Relaxed structures: P21/c XeF4(11-1) on R-3m SnSb2Te4(0001)

3 cells of XeF4(11-1) on 8 of SnSb2Te4(0001), with [011] along [1-210]; the film is strained by +4.8% and −2.4% in the plane and −1.3% along its normal. The learned potential PET-MAD placed the film on the substrate, for up to three pairs of terminations. DFT then relaxed up to 6 Å on each side of the interface, with the rest of the substrate held and the rest of the film rigid, and the same atoms of each slab alone.

The interface (120 F, 32 Sb, 16 Sn, 64 Te and 30 Xe atoms), relaxed in r2SCAN+rVV10:
262
Lattice="8.6659 0 0 0 15.0097 0 0 0 60.48" pbc="T T F"
Te 2.168 1.255 7.864
Te 6.501 1.255 7.864
Te 0.002 5.007 7.864
Te 4.335 5.007 7.864
Te 2.168 8.76 7.864
Te 6.501 8.76 7.864
Te 0.002 12.512 7.864
Te 4.335 12.512 7.864
Sb 0.004 0.007 9.529
Sb 4.337 0.007 9.529
Sb 2.171 3.759 9.529
Sb 6.503 3.759 9.529
Sb 0.004 7.511 9.529
Sb 4.337 7.511 9.529
Sb 2.171 11.264 9.529
Sb 6.503 11.264 9.529
Te 4.331 2.504 11.512
Te 8.664 2.504 11.512
Te 2.165 6.256 11.512
Te 6.498 6.256 11.512
Te 4.331 10.009 11.512
Te 8.664 10.009 11.512
Te 2.165 13.761 11.512
Te 6.498 13.761 11.512
Sn 2.167 1.251 13.385
Sn 6.499 1.251 13.385
Sn 0 5.003 13.385
Sn 4.333 5.003 13.385
Sn 2.167 8.756 13.385
Sn 6.499 8.756 13.385
Sn 0 12.508 13.385
Sn 4.333 12.508 13.385
Te 0 0 15.266
Te 4.333 0 15.266
Te 2.167 3.752 15.266
Te 6.499 3.752 15.266
Te 0 7.505 15.266
Te 4.333 7.505 15.266
Te 2.167 11.257 15.266
Te 6.499 11.257 15.266
Sb 0 2.502 17.241
Sb 4.333 2.502 17.241
Sb 2.167 6.254 17.241
Sb 6.499 6.254 17.241
Sb 0 10.006 17.241
Sb 4.333 10.006 17.241
Sb 2.167 13.759 17.241
Sb 6.499 13.759 17.241
Te 2.167 1.251 18.899
Te 6.499 1.251 18.899
Te 0 5.003 18.899
Te 4.333 5.003 18.899
Te 2.167 8.756 18.899
Te 6.499 8.756 18.899
Te 0 12.508 18.899
Te 4.333 12.508 18.899
Te 0 0 21.975
Te 4.333 0 21.975
Te 2.167 3.752 21.975
Te 6.499 3.752 21.975
Te 0 7.505 21.975
Te 4.333 7.505 21.975
Te 2.167 11.257 21.975
Te 6.499 11.257 21.975
Sb 0 2.502 23.633
Sb 4.333 2.502 23.633
Sb 2.167 6.254 23.633
Sb 6.499 6.254 23.633
Sb 0 10.006 23.633
Sb 4.333 10.006 23.633
Sb 2.167 13.759 23.633
Sb 6.499 13.759 23.633
Te 2.167 1.251 25.608
Te 6.499 1.251 25.608
Te 0 5.003 25.608
Te 4.333 5.003 25.608
Te 2.167 8.756 25.608
Te 6.499 8.756 25.608
Te 0 12.508 25.608
Te 4.333 12.508 25.608
Sn 0 0 27.488
Sn 4.333 0 27.488
Sn 2.167 3.752 27.488
Sn 6.499 3.752 27.488
Sn 0 7.505 27.488
Sn 4.333 7.505 27.488
Sn 2.167 11.257 27.488
Sn 6.499 11.257 27.488
Te 8.654 9.993 29.344
Te 4.329 2.488 29.387
Te 8.661 2.486 29.392
Te 2.163 6.222 29.36
Te 6.503 6.241 29.382
Te 4.343 10.001 29.371
Te 2.172 13.755 29.379
Te 6.492 13.761 29.373
Sb 2.153 8.75 31.316
Sb 6.494 8.772 31.334
Sb 4.303 12.515 31.334
Sb 8.636 12.507 31.319
Sb 2.15 1.258 31.379
Sb 6.48 1.265 31.368
Sb 4.325 5.013 31.363
Sb 8.658 5.016 31.373
Te 2.175 3.756 33.033
Te 6.488 3.754 33.035
Te 0.033 7.514 33.011
Te 4.3 7.531 32.975
Te 2.139 11.212 32.955
Te 6.505 11.255 32.992
Te 8.647 14.949 33.001
Te 4.32 14.985 33.021
F 0.288 2.341 35.334
F 6.278 7.188 35.322
F 3.743 12.386 35.385
F 2.318 0.473 35.633
F 3.891 5.224 35.81
F 8.147 5.219 35.794
F 6.663 0.171 35.857
F 0.94 9.996 35.891
F 5.216 10.149 35.871
F 0.173 12.638 36.026
F 2.987 7.833 36.212
F 5.829 2.807 36.272
Xe 2.353 6.053 36.724
Xe 8.115 10.956 36.735
Xe 5.161 1.039 36.795
Xe 0.85 1.145 36.783
Xe 6.698 6.032 36.855
Xe 3.81 11.095 36.866
F 1.686 4.271 37.211
F 4.438 14.297 37.298
F 7.397 9.24 37.356
F 0.824 6.927 37.603
F 6.63 11.961 37.558
F 3.657 1.941 37.689
F 5.236 6.926 37.827
F 2.338 12.017 37.804
F 8.061 1.907 37.873
F 1.355 14.949 38.26
F 7.112 4.867 38.395
F 4.008 9.819 38.355
F 6.995 14.522 38.848
F 4.125 4.533 38.854
F 1.192 9.521 38.855
F 2.986 7.473 39.444
F 0.119 12.521 39.429
F 5.898 2.497 39.454
F 1.706 2.615 39.543
F 7.485 7.597 39.57
F 4.6 12.606 39.567
F 0.899 5.242 39.93
F 6.646 10.258 39.933
F 3.784 0.25 39.972
Xe 0.18 3.485 40.428
Xe 1.622 8.465 40.448
Xe 5.952 8.489 40.421
Xe 3.07 13.494 40.434
Xe 7.403 13.471 40.449
Xe 4.52 3.473 40.454
F 8.167 1.706 40.903
F 5.278 6.709 40.903
F 2.39 11.712 40.903
F 7.318 4.393 41.278
F 4.43 9.396 41.278
F 1.541 14.4 41.278
F 3.134 4.475 41.424
F 0.246 9.479 41.424
F 6.023 14.482 41.424
F 4.969 2.377 42.023
F 2.081 7.38 42.023
F 7.858 12.383 42.023
F 2.003 2.055 42.445
F 7.781 7.058 42.445
F 4.892 12.062 42.445
F 0.949 4.963 43.051
F 6.726 9.966 43.051
F 3.838 14.969 43.051
F 8.316 0.053 43.184
F 5.427 5.056 43.184
F 2.538 10.06 43.184
F 7.472 2.745 43.57
F 4.583 7.748 43.57
F 1.695 12.752 43.57
Xe 2.432 0.951 44.023
Xe 6.768 0.96 44.023
Xe 3.879 5.963 44.023
Xe 8.209 5.954 44.023
Xe 0.991 10.967 44.023
Xe 5.32 10.957 44.023
F 3.173 4.178 44.48
F 0.285 9.181 44.48
F 6.062 14.185 44.48
F 5.213 1.862 44.855
F 2.325 6.866 44.855
F 8.102 11.869 44.855
F 1.03 1.945 45.001
F 6.807 6.948 45.001
F 3.918 11.951 45.001
F 8.642 4.849 45.6
F 5.753 9.853 45.6
F 2.865 14.856 45.6
F 5.676 4.528 46.021
F 2.787 9.531 46.021
F 8.564 14.534 46.021
F 7.51 2.432 46.628
F 4.622 7.435 46.628
F 1.733 12.439 46.628
F 3.322 2.526 46.76
F 0.433 7.529 46.76
F 6.211 12.532 46.76
F 5.367 0.215 47.147
F 2.478 5.218 47.147
F 8.256 10.221 47.147
Xe 1.786 3.429 47.63
Xe 6.106 3.422 47.611
Xe 3.217 8.425 47.611
Xe 7.563 8.432 47.63
Xe 0.329 13.428 47.611
Xe 4.675 13.435 47.63
F 1.091 1.644 48.103
F 6.868 6.647 48.103
F 3.979 11.65 48.103
F 0.255 4.317 48.52
F 6.032 9.32 48.52
F 3.144 14.324 48.52
F 4.706 4.356 48.66
F 1.817 9.359 48.66
F 7.594 14.362 48.66
F 6.544 2.345 49.205
F 3.655 7.348 49.205
F 0.766 12.352 49.205
F 3.358 2.005 49.993
F 0.47 7.008 49.993
F 6.247 12.011 49.993
F 5.373 0.07 50.284
F 2.484 5.073 50.284
F 8.262 10.076 50.284
F 6.885 4.988 50.424
F 3.997 9.991 50.424
F 1.108 14.994 50.424
F 0.284 2.665 50.805
F 6.061 7.669 50.805
F 3.172 12.672 50.805
Xe 8.267 0.885 51.333
Xe 5.378 5.888 51.333
Xe 2.49 10.892 51.333
Xe 3.896 0.739 51.418
Xe 1.007 5.742 51.418
Xe 6.784 10.745 51.418
F 4.749 4.105 51.899
F 1.86 9.108 51.899
F 7.637 14.112 51.899
F 6.761 1.759 52.28
F 3.872 6.762 52.28
F 0.983 11.765 52.28
F 2.422 1.346 52.601
F 8.2 6.349 52.601
F 5.311 11.353 52.601
F 1.579 4.509 52.831
F 7.356 9.512 52.831
F 4.468 14.516 52.831

The strained slab of P21/c XeF4(11-1) alone (120 F and 30 Xe atoms), relaxed in r2SCAN+rVV10:
150
Lattice="8.6659 0 0 0 15.0097 0 0 0 30.72" pbc="T T F"
F 0.359 2.297 6.581
F 6.133 7.299 6.585
F 3.239 12.306 6.58
F 2.32 0.423 6.939
F 8.092 5.423 6.945
F 5.198 10.432 6.938
F 6.693 0.168 7.188
F 3.808 5.185 7.187
F 0.909 10.177 7.191
F 5.852 2.801 7.568
F 2.971 7.816 7.572
F 0.071 12.81 7.571
Xe 0.864 1.127 8.05
Xe 3.743 11.138 8.049
Xe 5.181 1.04 8.087
Xe 2.298 6.055 8.089
Xe 6.636 6.13 8.054
Xe 8.064 11.049 8.091
F 1.58 4.295 8.574
F 7.346 9.288 8.572
F 4.463 14.288 8.566
F 3.668 1.937 8.966
F 0.781 6.951 8.965
F 6.551 11.948 8.97
F 8.067 1.894 9.124
F 5.174 6.898 9.127
F 2.282 11.905 9.124
F 7.12 4.928 9.538
F 4.226 9.935 9.533
F 1.346 14.935 9.534
F 4.054 4.538 10.205
F 1.166 9.541 10.205
F 6.944 14.544 10.204
F 5.848 2.535 10.772
F 2.962 7.54 10.773
F 0.069 12.541 10.77
F 1.641 2.612 10.878
F 7.419 7.617 10.879
F 4.529 12.618 10.878
F 3.712 0.235 11.278
F 0.825 5.238 11.278
F 6.602 10.242 11.28
Xe 0.111 3.478 11.76
Xe 4.459 3.471 11.795
Xe 1.572 8.476 11.795
Xe 5.887 8.482 11.758
Xe 2.999 13.484 11.759
Xe 7.346 13.476 11.794
F 8.099 1.696 12.244
F 5.21 6.699 12.244
F 2.321 11.702 12.244
F 7.25 4.383 12.619
F 4.361 9.386 12.619
F 1.473 14.39 12.619
F 3.066 4.465 12.765
F 0.178 9.469 12.765
F 5.955 14.472 12.765
F 4.901 2.367 13.365
F 2.013 7.37 13.365
F 7.79 12.373 13.365
F 1.935 2.045 13.786
F 7.712 7.048 13.786
F 4.824 12.052 13.786
F 0.881 4.953 14.392
F 6.658 9.956 14.392
F 3.769 14.959 14.392
F 8.247 0.043 14.525
F 5.359 5.047 14.525
F 2.47 10.05 14.525
F 7.404 2.735 14.911
F 4.515 7.739 14.911
F 1.626 12.742 14.911
Xe 2.363 0.941 15.364
Xe 6.7 0.95 15.364
Xe 8.14 5.944 15.364
Xe 3.811 5.953 15.364
Xe 5.252 10.947 15.364
Xe 0.922 10.957 15.364
F 3.105 4.168 15.821
F 0.216 9.171 15.821
F 5.994 14.175 15.821
F 5.145 1.853 16.196
F 2.256 6.856 16.196
F 8.034 11.859 16.196
F 0.961 1.935 16.342
F 6.738 6.938 16.342
F 3.85 11.941 16.342
F 8.573 4.84 16.941
F 5.685 9.843 16.941
F 2.796 14.846 16.941
F 5.607 4.518 17.363
F 2.719 9.521 17.363
F 8.496 14.524 17.363
F 7.442 2.422 17.969
F 4.553 7.426 17.969
F 1.665 12.429 17.969
F 3.254 2.516 18.102
F 0.365 7.519 18.102
F 6.142 12.522 18.102
F 5.299 0.205 18.488
F 2.41 5.208 18.488
F 8.187 10.211 18.488
Xe 1.718 3.419 18.971
Xe 6.038 3.412 18.952
Xe 3.149 8.415 18.952
Xe 7.495 8.422 18.971
Xe 0.261 13.418 18.952
Xe 4.606 13.425 18.971
F 1.022 1.634 19.445
F 6.799 6.637 19.445
F 3.911 11.64 19.445
F 0.187 4.307 19.861
F 5.964 9.311 19.861
F 3.075 14.314 19.861
F 4.637 4.346 20.001
F 1.749 9.349 20.001
F 7.526 14.352 20.001
F 6.475 2.335 20.546
F 3.587 7.338 20.546
F 0.698 12.342 20.546
F 3.29 1.995 21.334
F 0.401 6.998 21.334
F 6.179 12.001 21.334
F 5.305 0.06 21.625
F 2.416 5.063 21.625
F 8.193 10.066 21.625
F 6.817 4.978 21.765
F 3.929 9.981 21.765
F 1.04 14.984 21.765
F 0.215 2.655 22.146
F 5.993 7.659 22.146
F 3.104 12.662 22.146
Xe 8.199 0.875 22.674
Xe 5.31 5.879 22.674
Xe 2.421 10.882 22.674
Xe 3.827 0.729 22.759
Xe 0.939 5.732 22.759
Xe 6.716 10.735 22.759
F 4.68 4.095 23.24
F 1.792 9.099 23.24
F 7.569 14.102 23.24
F 6.692 1.749 23.621
F 3.804 6.752 23.621
F 0.915 11.756 23.621
F 2.354 1.336 23.942
F 8.131 6.34 23.942
F 5.243 11.343 23.942
F 1.511 4.499 24.172
F 7.288 9.503 24.172
F 4.4 14.506 24.172
